Relaxed crystal structures

Pd3In (I4/mmm), relaxed in r2SCAN:
{"group": "I4/mmm", "cell": {"a": 4.08, "c": 15.375}, "sites": [["Pd", "4c", 0, 0.5, 0], ["Pd", "4d", 0, 0.5, 0.25], ["Pd", "4e", 0, 0, 0.1261], ["In", "4e", 0, 0, 0.375]]}

Zr3In (Pm-3m), relaxed in revTPSS:
{"group": "Pm-3m", "cell": {"a": 4.424}, "sites": [["Zr", "3c", 0, 0.5, 0.5], ["In", "1a", 0, 0, 0]]}

Ba3In (Pnma), relaxed in r2SCAN:
{"group": "Pnma", "cell": {"a": 9.08, "b": 11.751, "c": 7.955}, "sites": [["Ba", "4c", 0.0298, 0.25, 0.8782], ["Ba", "8d", 0.1742, 0.0625, 0.3224], ["In", "4c", 0.8928, 0.25, 0.4551]]}
